Relaxed crystal structures

Cu24Al7Sn (Fm-3m), relaxed in r2SCAN:
{"group": "Fm-3m", "cell": {"a": 11.644}, "sites": [["Sn", "4a", 0, 0, 0], ["Al", "4b", 0.5, 0.5, 0.5], ["Al", "24d", 0, 0.25, 0.25], ["Cu", "24e", 0.2522, 0, 0], ["Cu", "8c", 0.25, 0.25, 0.25], ["Cu", "32f", 0.1289, 0.1289, 0.1289], ["Cu", "32f", 0.3747, 0.3747, 0.3747]]}

ScCu24Al7 (Fm-3m), relaxed in r2SCAN:
{"group": "Fm-3m", "cell": {"a": 11.635}, "sites": [["Sc", "4a", 0, 0, 0], ["Al", "4b", 0.5, 0.5, 0.5], ["Al", "24d", 0, 0.25, 0.25], ["Cu", "24e", 0.249, 0, 0], ["Cu", "8c", 0.25, 0.25, 0.25], ["Cu", "32f", 0.1301, 0.1301, 0.1301], ["Cu", "32f", 0.3752, 0.3752, 0.3752]]}

TiCu24Al7 (Fm-3m), relaxed in r2SCAN:
{"group": "Fm-3m", "cell": {"a": 11.59}, "sites": [["Ti", "4a", 0, 0, 0], ["Al", "4b", 0.5, 0.5, 0.5], ["Al", "24d", 0, 0.25, 0.25], ["Cu", "24e", 0.2481, 0, 0], ["Cu", "8c", 0.25, 0.25, 0.25], ["Cu", "32f", 0.1274, 0.1274, 0.1274], ["Cu", "32f", 0.3753, 0.3753, 0.3753]]}

Cu24Al7Pb (Fm-3m), relaxed in r2SCAN:
{"group": "Fm-3m", "cell": {"a": 11.684}, "sites": [["Pb", "4a", 0, 0, 0], ["Al", "4b", 0.5, 0.5, 0.5], ["Al", "24d", 0, 0.25, 0.25], ["Cu", "24e", 0.2542, 0, 0], ["Cu", "8c", 0.25, 0.25, 0.25], ["Cu", "32f", 0.1306, 0.1306, 0.1306], ["Cu", "32f", 0.3744, 0.3744, 0.3744]]}

Cu24Al7Sn (Fm-3m), relaxed in PBEsol:
{"group": "Fm-3m", "cell": {"a": 11.612}, "sites": [["Sn", "4a", 0, 0, 0], ["Al", "4b", 0.5, 0.5, 0.5], ["Al", "24d", 0, 0.25, 0.25], ["Cu", "24e", 0.2521, 0, 0], ["Cu", "8c", 0.25, 0.25, 0.25], ["Cu", "32f", 0.1288, 0.1288, 0.1288], ["Cu", "32f", 0.3747, 0.3747, 0.3747]]}

Cu24Al7Sn (Imm2), relaxed in r2SCAN:
{"group": "Imm2", "cell": {"a": 8.418, "b": 10.362, "c": 9.022}, "sites": [["Sn", "2a", 0, 0, -0.001], ["Al", "2a", 0, 0, 0.4979], ["Al", "2b", 0, 0.5, 0.0008], ["Al", "2b", 0, 0.5, 0.5002], ["Al", "8e", 0.2502, 0.2498, 0.3342], ["Cu", "4d", 0, 0.2562, 0.0011], ["Cu", "4d", 0, 0.2505, 0.4991], ["Cu", "4d", 0, 0.1285, 0.2539], ["Cu", "4d", 0, 0.1284, 0.7422], ["Cu", "4d", 0, 0.3745, 0.2496], ["Cu", "4d", 0, 0.3752, 0.7505], ["Cu", "4c", 0.2503, 0, 0.333], ["Cu", "4c", 0.2561, 0, 0.8285], ["Cu", "8e", 0.2561, 0.1276, 0.0867], ["Cu", "8e", 0.25, 0.1241, 0.5838]]}

Cu24Al7Sn (I4/mmm), relaxed in r2SCAN:
{"group": "I4/mmm", "cell": {"a": 7.287, "c": 14.822}, "sites": [["Sn", "2a", 0, 0, 0], ["Al", "2b", 0, 0, 0.5], ["Al", "4c", 0, 0.5, 0], ["Al", "8f", 0.25, 0.25, 0.25], ["Cu", "4e", 0, 0, 0.2508], ["Cu", "8h", 0.2559, 0.2559, 0], ["Cu", "4d", 0, 0.5, 0.25], ["Cu", "16n", 0, 0.2556, 0.1283], ["Cu", "16n", 0, 0.2492, 0.3749]]}
